Relaxed surfaces of Ta9Au2 (R-3m)

Miller indices refer to the conventional cell with roughly a = 4.7 Å, c = 31.4 Å. A slab's termination, or an adsorbate's site, needn't be the most stable one. Unless it was free, the lattice is the bulk crystal's, which may come from another functional.

A (0001) slab (4 Au and 18 Ta atoms), relaxed in r2SCAN with the first 12 atoms held:
22
Lattice="4.6703 0 0 -2.3352 4.0446 0 0 0 34.6411" pbc="T T F"
Au 0 2.696 12.128
Ta 0 0 13.123
Ta 2.335 1.348 14.063
Ta 0 2.696 14.973
Ta 0 0 15.883
Ta 2.335 1.348 16.823
Au 0 2.696 17.818
Ta 0 0 18.766
Ta 2.335 1.348 19.682
Ta 0 2.696 20.632
Ta 0 0 21.548
Au 2.335 1.348 22.496
Au 0 0 7.665
Ta 2.335 1.348 8.371
Ta 0 2.696 9.292
Ta 0 0 10.279
Ta 2.335 1.348 11.11
Ta 0 2.696 23.464
Ta 0 0 24.351
Ta 2.335 1.348 25.44
Ta 0 2.696 26.158
Ta 0 0 26.931

A (0001) slab (4 Au and 18 Ta atoms), relaxed in r2SCAN with the first 12 atoms held:
22
Lattice="4.6703 0 0 -2.3352 4.0446 0 0 0 34.6874" pbc="T T F"
Ta 0 2.696 12.174
Ta 0 0 13.115
Ta 2.335 1.348 14.025
Ta 0 2.696 14.935
Ta 0 0 15.875
Au 2.335 1.348 16.87
Ta 0 2.696 17.818
Ta 0 0 18.733
Ta 2.335 1.348 19.684
Ta 0 2.696 20.6
Au 0 0 21.548
Ta 2.335 1.348 22.542
Ta 0 0 7.711
Ta 2.335 1.348 8.395
Ta 0 2.696 9.178
Ta 0 0 10.322
Au 2.335 1.348 11.134
Ta 0 2.696 23.495
Ta 0 0 24.373
Ta 2.335 1.348 25.338
Ta 0 2.696 26.234
Au 0 0 26.99

A (11-20) slab (10 Au and 45 Ta atoms), relaxed in r2SCAN:
55
Lattice="8.0892 0 0 2.6964 10.3678 0 0 0 24.2406" pbc="T T F"
Ta 5.379 0.814 7.425
Ta 5.407 9.553 7.425
Ta 2.751 1.889 7.509
Au 8.15 2.843 7.465
Ta 5.409 3.763 7.527
Ta 5.376 6.605 7.527
Au 2.635 7.525 7.465
Ta 8.035 8.479 7.509
Ta 0 0 7.623
Ta 2.79 4.709 7.558
Ta 7.996 5.659 7.558
Ta 6.691 1.796 9.677
Ta 4.095 8.571 9.677
Ta 4.045 0 9.766
Ta 1.357 0.948 9.786
Ta 1.322 3.811 9.754
Ta 6.717 4.705 9.793
Ta 4.068 5.662 9.793
Ta 9.464 6.557 9.754
Ta 9.428 9.42 9.786
Au 3.995 2.864 9.887
Au 6.791 7.504 9.887
Ta 0 0 12.12
Ta 5.39 0.934 12.12
Ta 2.639 1.812 12.12
Au 8.022 2.835 12.12
Ta 5.404 3.805 12.12
Ta 2.68 4.704 12.12
Ta 8.106 5.663 12.12
Ta 5.382 6.563 12.12
Au 2.764 7.533 12.12
Ta 8.147 8.556 12.12
Ta 5.396 9.434 12.12
Au 3.995 2.864 14.354
Ta 6.717 4.705 14.447
Ta 4.068 5.662 14.447
Au 6.791 7.504 14.354
Ta 4.045 0 14.474
Ta 1.357 0.948 14.454
Ta 1.322 3.811 14.486
Ta 9.464 6.557 14.486
Ta 9.428 9.42 14.454
Ta 6.691 1.796 14.563
Ta 4.095 8.571 14.563
Ta 0 0 16.618
Ta 2.751 1.889 16.731
Ta 5.409 3.763 16.714
Ta 2.79 4.709 16.682
Ta 7.996 5.659 16.682
Ta 5.376 6.605 16.714
Ta 8.035 8.479 16.731
Ta 5.379 0.814 16.816
Au 8.15 2.843 16.776
Au 2.635 7.525 16.776
Ta 5.407 9.553 16.816

A (0 1 -1 11) slab (10 Au and 45 Ta atoms), relaxed in r2SCAN:
55
Lattice="4.6703 0 0 2.3352 18.0949 0 0 0 24.2266" pbc="T T F"
Ta 2.336 11.317 7.405
Ta 2.335 1.363 7.489
Au 2.335 4.745 7.493
Ta 2.336 8.061 7.48
Au 2.336 14.719 7.501
Ta 4.671 16.289 7.549
Ta 4.671 6.452 7.573
Ta 4.67 9.643 7.553
Ta 2.335 17.939 7.605
Ta 4.67 3.084 7.701
Ta 4.671 12.936 7.658
Ta 2.336 2.998 9.749
Ta 2.336 6.425 9.708
Ta 2.335 9.696 9.684
Ta 2.336 12.862 9.668
Ta 4.671 4.767 9.782
Ta 4.67 8.046 9.783
Ta 4.671 14.605 9.783
Ta 2.335 16.264 9.824
Ta 4.67 17.863 9.778
Au 4.671 1.34 9.944
Au 4.671 11.235 9.934
Ta 2.335 4.689 12.006
Ta 4.67 6.355 12.016
Ta 2.335 14.537 11.983
Ta 4.67 3.041 12.113
Au 2.335 8.026 12.065
Ta 2.335 11.274 12.107
Ta 4.67 12.903 12.12
Ta 2.335 1.393 12.221
Ta 4.67 9.64 12.243
Au 4.67 16.151 12.162
Ta 2.335 17.822 12.21
Au 4.67 4.742 14.283
Au 2.335 12.942 14.293
Ta 4.67 1.315 14.445
Ta 2.335 6.314 14.448
Ta 4.67 7.914 14.403
Ta 2.335 9.572 14.444
Ta 2.335 16.131 14.444
Ta 2.334 3.084 14.477
Ta 4.67 14.481 14.542
Ta 4.67 17.752 14.518
Ta 4.67 11.315 14.559
Ta 4.671 2.998 16.526
Ta 4.67 6.238 16.622
Ta 2.334 11.241 16.569
Au 2.335 1.337 16.734
Ta 2.335 4.719 16.737
Ta 2.335 7.888 16.678
Au 4.67 9.458 16.726
Ta 2.335 14.534 16.674
Ta 4.67 16.116 16.746
Ta 2.335 17.726 16.654
Ta 4.67 12.86 16.822

A (10-11) slab (6 Au and 27 Ta atoms), relaxed in r2SCAN with the first 11 atoms held:
33
Lattice="4.6703 0 0 -2.3352 10.4551 0 0 0 26.5696" pbc="T T F"
Au 2.335 3.343 11.461
Ta 2.335 0.522 11.828
Au 0 8.156 12.195
Ta 0 5.365 12.557
Ta 0 2.53 12.926
Ta 2.335 10.248 13.282
Ta 2.335 7.389 13.654
Ta 2.335 4.631 14.012
Ta 2.335 1.772 14.384
Ta 0 9.489 14.74
Ta 0 6.655 15.109
Au 0 2.947 7.52
Ta 0 0.166 8.058
Au 2.335 7.818 8.35
Ta 2.335 4.988 8.615
Ta 2.335 2.011 8.814
Ta 0 9.761 9.261
Ta 0 6.753 9.521
Ta 0 4.124 9.938
Ta 0 1.332 10.407
Ta 2.335 9.091 10.714
Ta 2.335 6.161 11.099
Au 0 3.856 15.418
Ta 0 1.04 15.877
Au 2.335 8.653 16.126
Ta 2.335 5.811 16.521
Ta 2.335 3.048 17.148
Ta 2.335 0.277 17.398
Ta 0 7.742 17.835
Ta 0 4.881 18.026
Ta 0 1.879 18.451
Ta 2.335 9.469 18.602
Ta 2.335 6.556 18.992

A (01-18) slab (16 Au and 72 Ta atoms), relaxed in r2SCAN:
88
Lattice="4.6703 0 0 0 29.9213 0 0 0 26.1117" pbc="T T F"
Ta 0 29.658 7.729
Ta 2.335 28.18 7.798
Ta 2.335 13.4 8.024
Ta 0 26.665 8.08
Ta 0 11.55 8.164
Au 2.335 10.003 8.273
Au 2.335 24.992 8.253
Ta 2.335 6.717 8.732
Ta 0 8.415 8.674
Ta 2.335 21.703 8.743
Ta 0 23.414 8.7
Ta 0 5.247 9.088
Ta 0 20.272 9.121
Ta 2.335 3.655 9.282
Ta 2.335 18.694 9.296
Au 0 2.103 9.394
Au 0 17.07 9.474
Ta 2.335 0.368 9.561
Ta 2.335 15.496 9.672
Ta 0 13.766 9.812
Ta 0 28.637 10.046
Ta 2.335 12.078 10.236
Ta 2.335 27.009 10.237
Ta 0 10.414 10.535
Ta 0 25.394 10.513
Ta 2.335 8.649 10.732
Ta 2.335 23.625 10.745
Au 0 7.077 11.175
Ta 2.335 5.508 11.279
Ta 2.335 20.495 11.308
Au 0 22.062 11.26
Ta 0 3.913 11.61
Ta 0 18.886 11.6
Ta 2.335 2.319 11.731
Ta 2.335 17.276 11.749
Ta 0 0.764 12.001
Ta 0 15.686 12.02
Au 2.335 14.105 12.211
Au 2.335 29.051 12.241
Ta 0 12.421 12.403
Ta 0 27.354 12.458
Ta 2.335 10.735 12.686
Ta 2.335 25.699 12.707
Ta 0 9.105 13.039
Ta 0 24.114 13.073
Ta 2.335 7.519 13.405
Ta 2.335 22.484 13.426
Ta 0 5.864 13.653
Ta 0 20.797 13.709
Au 2.335 4.167 13.87
Au 2.335 19.113 13.901
Ta 0 2.533 14.11
Ta 0 17.532 14.091
Ta 2.335 0.978 14.381
Ta 2.335 15.942 14.363
Ta 0 14.332 14.512
Ta 0 29.305 14.501
Ta 2.335 12.723 14.803
Ta 2.335 27.71 14.833
Au 0 11.156 14.852
Au 0 26.141 14.937
Ta 2.335 9.593 15.367
Ta 2.335 24.569 15.379
Ta 0 7.824 15.598
Ta 0 22.804 15.576
Ta 2.335 6.209 15.875
Ta 2.335 21.141 15.875
Ta 0 4.582 16.065
Ta 0 19.452 16.3
Ta 2.335 17.723 16.439
Ta 2.335 2.929 16.551
Au 0 16.149 16.638
Au 0 1.194 16.718
Ta 2.335 14.525 16.816
Ta 2.335 29.563 16.829
Ta 0 12.947 16.991
Ta 0 27.972 17.023
Ta 0 9.804 17.411
Ta 2.335 11.515 17.369
Ta 0 24.803 17.438
Ta 2.335 26.502 17.38
Au 2.335 23.215 17.839
Au 2.335 8.226 17.859
Ta 0 21.668 17.948
Ta 0 6.554 18.032
Ta 2.335 19.818 18.087
Ta 2.335 5.038 18.313
Ta 0 3.561 18.383

A (0001) slab (2 Au and 9 Ta atoms), relaxed in RPBE with the first 6 atoms held:
11
Lattice="4.7225 0 0 -2.3612 4.0898 0 0 0 24.3936" pbc="T T F"
Ta 0 0 6.426
Ta 2.361 1.363 7.238
Ta 0 2.727 7.964
Ta 0 0 9.037
Ta 2.361 1.363 9.953
Au 0 2.727 10.955
Ta 0 0 11.968
Ta 2.361 1.363 12.82
Ta 0 2.727 13.814
Ta 0 0 14.712
Au 2.361 1.363 15.491

A (0001) slab with CO added as an adsorbate (6 Au, 1 C, 1 O and 27 Ta atoms), relaxed in RPBE with the first 18 atoms held:
35
Lattice="0 8.1796 0 -7.0837 4.0898 0 0 0 24.3936" pbc="T T F"
Au -2.361 1.363 6.412
Au -4.722 5.453 6.412
Au 0 5.453 6.412
Ta 0 0 7.218
Ta -2.361 4.09 7.218
Ta -4.722 8.18 7.218
Ta -4.722 2.727 8.093
Ta 0 2.727 8.093
Ta -2.361 6.816 8.093
Ta -2.361 1.363 9.083
Ta -4.722 5.453 9.083
Ta 0 5.453 9.083
Ta 0 0 9.975
Ta -2.361 4.09 9.975
Ta -4.722 8.18 9.975
Au -4.722 2.727 10.939
Au 0 2.727 10.939
Au -2.361 6.816 10.939
Ta -4.707 5.448 11.87
Ta -2.35 1.371 11.955
Ta -0.003 5.459 11.981
Ta -7.06 4.111 12.903
Ta -2.364 4.102 12.897
Ta -4.72 8.164 12.874
Ta -2.315 6.82 13.918
Ta -4.716 10.877 13.895
Ta -0.025 2.777 13.956
Ta -4.7 5.484 14.65
Ta -2.352 9.515 14.653
Ta -7.064 9.57 14.702
Ta -6.96 4.121 15.539
Ta -4.765 8.2 15.487
Ta -2.401 3.97 15.627
C -4.498 4.304 16.326
O -3.853 3.756 17.285

A (0001) slab with CO added as an adsorbate (6 Au, 1 C, 1 O and 27 Ta atoms), relaxed in RPBE with the first 18 atoms held:
35
Lattice="0 8.1796 0 -7.0837 4.0898 0 0 0 24.3936" pbc="T T F"
Au -2.361 1.363 6.412
Au -4.722 5.453 6.412
Au 0 5.453 6.412
Ta 0 0 7.218
Ta -2.361 4.09 7.218
Ta -4.722 8.18 7.218
Ta -4.722 2.727 8.093
Ta 0 2.727 8.093
Ta -2.361 6.816 8.093
Ta -2.361 1.363 9.083
Ta -4.722 5.453 9.083
Ta 0 5.453 9.083
Ta 0 0 9.975
Ta -2.361 4.09 9.975
Ta -4.722 8.18 9.975
Au -4.722 2.727 10.939
Au 0 2.727 10.939
Au -2.361 6.816 10.939
Ta -2.357 1.372 11.937
Ta -4.729 5.442 11.927
Ta -0.004 5.463 11.965
Ta -7.068 4.109 12.888
Ta -2.365 4.109 12.903
Ta -4.715 8.161 12.876
Ta -2.321 6.819 13.928
Ta -4.766 10.898 13.886
Ta -0.002 2.731 13.954
Ta -2.414 9.567 14.614
Ta -4.68 5.497 14.743
Ta -7.053 9.521 14.694
Ta -4.692 8.182 15.491
Ta -2.228 4.017 15.577
Ta -0.01 8.167 15.589
C -5.226 4.06 16.344
O -4.002 4.419 16.71

A (0001) slab with CO added as an adsorbate (6 Au, 1 C, 1 O and 27 Ta atoms), relaxed in RPBE with the first 18 atoms held:
35
Lattice="0 8.1796 0 -7.0837 4.0898 0 0 0 24.3936" pbc="T T F"
Au -2.361 1.363 6.412
Au -4.722 5.453 6.412
Au 0 5.453 6.412
Ta 0 0 7.218
Ta -2.361 4.09 7.218
Ta -4.722 8.18 7.218
Ta -4.722 2.727 8.093
Ta 0 2.727 8.093
Ta -2.361 6.816 8.093
Ta -2.361 1.363 9.083
Ta -4.722 5.453 9.083
Ta 0 5.453 9.083
Ta 0 0 9.975
Ta -2.361 4.09 9.975
Ta -4.722 8.18 9.975
Au -4.722 2.727 10.939
Au 0 2.727 10.939
Au -2.361 6.816 10.939
Ta -4.722 5.453 11.85
Ta -2.361 1.363 11.97
Ta 0 5.453 11.97
Ta -7.066 4.1 12.894
Ta -2.379 4.1 12.894
Ta -4.722 8.16 12.894
Ta -0.018 2.737 13.933
Ta -2.344 6.827 13.933
Ta -4.722 10.886 13.933
Ta -2.361 1.363 14.678
Ta -4.722 5.453 14.731
Ta 0 5.453 14.678
Ta -7.075 4.095 15.519
Ta -2.37 4.095 15.519
Ta -4.722 8.17 15.519
C -4.722 5.453 16.816
O -4.722 5.453 18.008
